Relaxed structures from a DFT study of CH2C(C)CH2 adsorbed on Mo/N-terminated β-Mo2N(001)

They can include metastable forms and reference structures, such as a clean host or a free molecule. Learned potentials proposed many of the starting structures, and made any amorphous part.

A slab (C4H4Mo72N36), relaxed in rev-vdW-DF2 with the first 72 atoms held:
116
Lattice="12.0037 0 0 -3.0009 9.0027 0 0 0 27.5" pbc="T T F"
Mo 1.511 1.5 6
Mo 7.512 1.5 6
Mo -1.49 4.501 6
Mo 4.511 4.501 6
Mo 1.51 7.502 6
Mo 7.512 7.502 6
N 0.01 0 6.094
N 6.012 0 6.094
N 3.011 3.001 6.094
N 9.013 3.001 6.094
N 0.01 6.002 6.094
N 6.012 6.002 6.094
Mo 4.511 1.5 6.189
Mo 10.513 1.5 6.189
Mo 1.511 4.501 6.189
Mo 7.512 4.501 6.189
Mo -1.49 7.502 6.189
Mo 4.511 7.502 6.189
Mo 3.011 0 7.997
Mo 9.013 0 7.997
Mo 0.01 3.001 7.997
Mo 6.012 3.001 7.997
Mo 3.011 6.002 7.997
Mo 9.013 6.002 7.997
N 1.511 1.5 8.091
N 7.512 1.5 8.091
N -1.49 4.501 8.091
N 4.511 4.501 8.091
N 1.51 7.502 8.091
N 7.512 7.502 8.091
Mo 0.01 0 8.185
Mo 6.012 0 8.185
Mo 3.011 3.001 8.185
Mo 9.013 3.001 8.185
Mo 0.01 6.002 8.185
Mo 6.012 6.002 8.185
Mo 4.511 1.5 9.993
Mo 10.513 1.5 9.993
Mo 1.511 4.501 9.993
Mo 7.512 4.501 9.993
Mo -1.49 7.502 9.993
Mo 4.511 7.502 9.993
N 3.011 0 10.088
N 9.013 0 10.088
N 0.01 3.001 10.088
N 6.012 3.001 10.088
N 3.011 6.002 10.088
N 9.013 6.002 10.088
Mo 1.511 1.5 10.182
Mo 7.512 1.5 10.182
Mo -1.49 4.501 10.182
Mo 4.511 4.501 10.182
Mo 1.51 7.502 10.182
Mo 7.512 7.502 10.182
Mo 0.01 0 11.99
Mo 6.012 0 11.99
Mo 3.011 3.001 11.99
Mo 9.013 3.001 11.99
Mo 0.01 6.002 11.99
Mo 6.012 6.002 11.99
N 4.511 1.5 12.084
N 10.513 1.5 12.084
N 1.511 4.501 12.084
N 7.512 4.501 12.084
N -1.49 7.502 12.084
N 4.511 7.502 12.084
Mo 3.011 0 12.178
Mo 9.013 0 12.178
Mo 0.01 3.001 12.178
Mo 6.012 3.001 12.178
Mo 3.011 6.002 12.178
Mo 9.013 6.002 12.178
N 6.011 5.992 14.02
N 5.991 0.017 14.066
N 2.988 3.024 14.055
N 9.012 2.983 14.057
N 0.001 6.006 14.055
Mo 7.492 7.487 14.14
N -2.997 8.999 14.055
Mo 1.493 1.509 14.161
Mo 4.506 1.536 14.246
Mo 7.487 1.502 14.166
Mo -1.488 4.492 14.156
Mo 1.454 4.461 14.237
Mo 4.512 4.546 14.173
Mo 1.517 7.508 14.152
Mo 4.505 7.469 14.195
Mo 10.537 1.513 14.261
Mo 7.504 4.478 14.271
Mo -1.494 7.497 14.266
Mo 3.019 0.024 15.98
Mo 0.015 3.006 15.981
Mo 3.009 2.995 16.05
Mo 6.011 2.989 16.001
Mo 9.023 3.014 16.047
Mo 9.027 5.989 15.979
Mo 0.066 0.021 16.05
Mo -0.003 5.991 16.051
Mo 3.073 6.1 16.081
Mo 3.104 8.896 16.078
Mo 5.992 8.951 16.113
Mo 5.95 6.083 16.164
N 7.61 7.491 16.234
N 7.505 1.552 16.313
N -1.474 4.478 16.349
N 4.505 4.465 16.302
N 1.431 7.519 16.285
N 1.514 1.528 16.355
C 4.356 7.486 17.109
C 5.409 7.482 18.099
C 6.047 8.773 18.335
C 5.993 6.195 18.411
H 8.362 0.554 18.676
H 5.285 5.412 18.698
H 6.992 8.755 18.887
H 6.921 6.198 18.991

A slab (C4H4Mo72N36), relaxed in rev-vdW-DF2 with the first 72 atoms held:
116
Lattice="12.0037 0 0 -3.0009 9.0027 0 0 0 27.5" pbc="T T F"
Mo 1.511 1.5 6
Mo 7.512 1.5 6
Mo -1.49 4.501 6
Mo 4.511 4.501 6
Mo 1.51 7.502 6
Mo 7.512 7.502 6
N 0.01 0 6.094
N 6.012 0 6.094
N 3.011 3.001 6.094
N 9.013 3.001 6.094
N 0.01 6.002 6.094
N 6.012 6.002 6.094
Mo 4.511 1.5 6.189
Mo 10.513 1.5 6.189
Mo 1.511 4.501 6.189
Mo 7.512 4.501 6.189
Mo -1.49 7.502 6.189
Mo 4.511 7.502 6.189
Mo 3.011 0 7.997
Mo 9.013 0 7.997
Mo 0.01 3.001 7.997
Mo 6.012 3.001 7.997
Mo 3.011 6.002 7.997
Mo 9.013 6.002 7.997
N 1.511 1.5 8.091
N 7.512 1.5 8.091
N -1.49 4.501 8.091
N 4.511 4.501 8.091
N 1.51 7.502 8.091
N 7.512 7.502 8.091
Mo 0.01 0 8.185
Mo 6.012 0 8.185
Mo 3.011 3.001 8.185
Mo 9.013 3.001 8.185
Mo 0.01 6.002 8.185
Mo 6.012 6.002 8.185
Mo 4.511 1.5 9.993
Mo 10.513 1.5 9.993
Mo 1.511 4.501 9.993
Mo 7.512 4.501 9.993
Mo -1.49 7.502 9.993
Mo 4.511 7.502 9.993
N 3.011 0 10.088
N 9.013 0 10.088
N 0.01 3.001 10.088
N 6.012 3.001 10.088
N 3.011 6.002 10.088
N 9.013 6.002 10.088
Mo 1.511 1.5 10.182
Mo 7.512 1.5 10.182
Mo -1.49 4.501 10.182
Mo 4.511 4.501 10.182
Mo 1.51 7.502 10.182
Mo 7.512 7.502 10.182
Mo 0.01 0 11.99
Mo 6.012 0 11.99
Mo 3.011 3.001 11.99
Mo 9.013 3.001 11.99
Mo 0.01 6.002 11.99
Mo 6.012 6.002 11.99
N 4.511 1.5 12.084
N 10.513 1.5 12.084
N 1.511 4.501 12.084
N 7.512 4.501 12.084
N -1.49 7.502 12.084
N 4.511 7.502 12.084
Mo 3.011 0 12.178
Mo 9.013 0 12.178
Mo 0.01 3.001 12.178
Mo 6.012 3.001 12.178
Mo 3.011 6.002 12.178
Mo 9.013 6.002 12.178
N 6.021 0.002 14.046
N 11.989 0.014 14.037
Mo 1.503 1.491 13.974
Mo 4.522 4.505 14.007
N 6.027 6.012 14.048
N 9.012 3.014 14.065
N -0.004 6.008 14.07
Mo 1.479 7.52 14.12
Mo 7.522 1.502 14.167
N 3.013 3.001 14.169
Mo -1.482 4.527 14.196
Mo 1.53 4.465 14.214
Mo -1.48 7.504 14.241
Mo 7.501 7.514 14.169
Mo 4.585 7.58 14.225
Mo 4.466 1.51 14.265
Mo 10.463 1.472 14.257
Mo 7.513 4.5 14.262
Mo 0 8.987 15.941
Mo 6.018 0.025 16.03
Mo 9.005 0.008 15.986
N 1.493 1.408 16.032
Mo 0.024 2.974 15.962
Mo 5.968 3.016 15.961
Mo 2.993 5.978 15.957
Mo 6.04 6.032 16.042
Mo 9.042 5.981 15.991
Mo 8.98 8.916 16.029
Mo 8.961 3.005 16.057
N 4.513 4.49 16.099
Mo 0.197 5.888 16.118
N 1.517 7.588 16.241
N 7.508 1.501 16.345
N -1.496 4.497 16.33
Mo 2.719 3.105 16.439
N 7.499 7.484 16.365
C 1.854 5.121 17.393
H 0.063 3.273 18.116
C 1.136 2.963 18.189
C 2.087 4.039 18.305
C 3.413 3.591 18.598
H 4.228 4.315 18.617
H 1.265 2.041 18.763
H 3.527 2.71 19.235
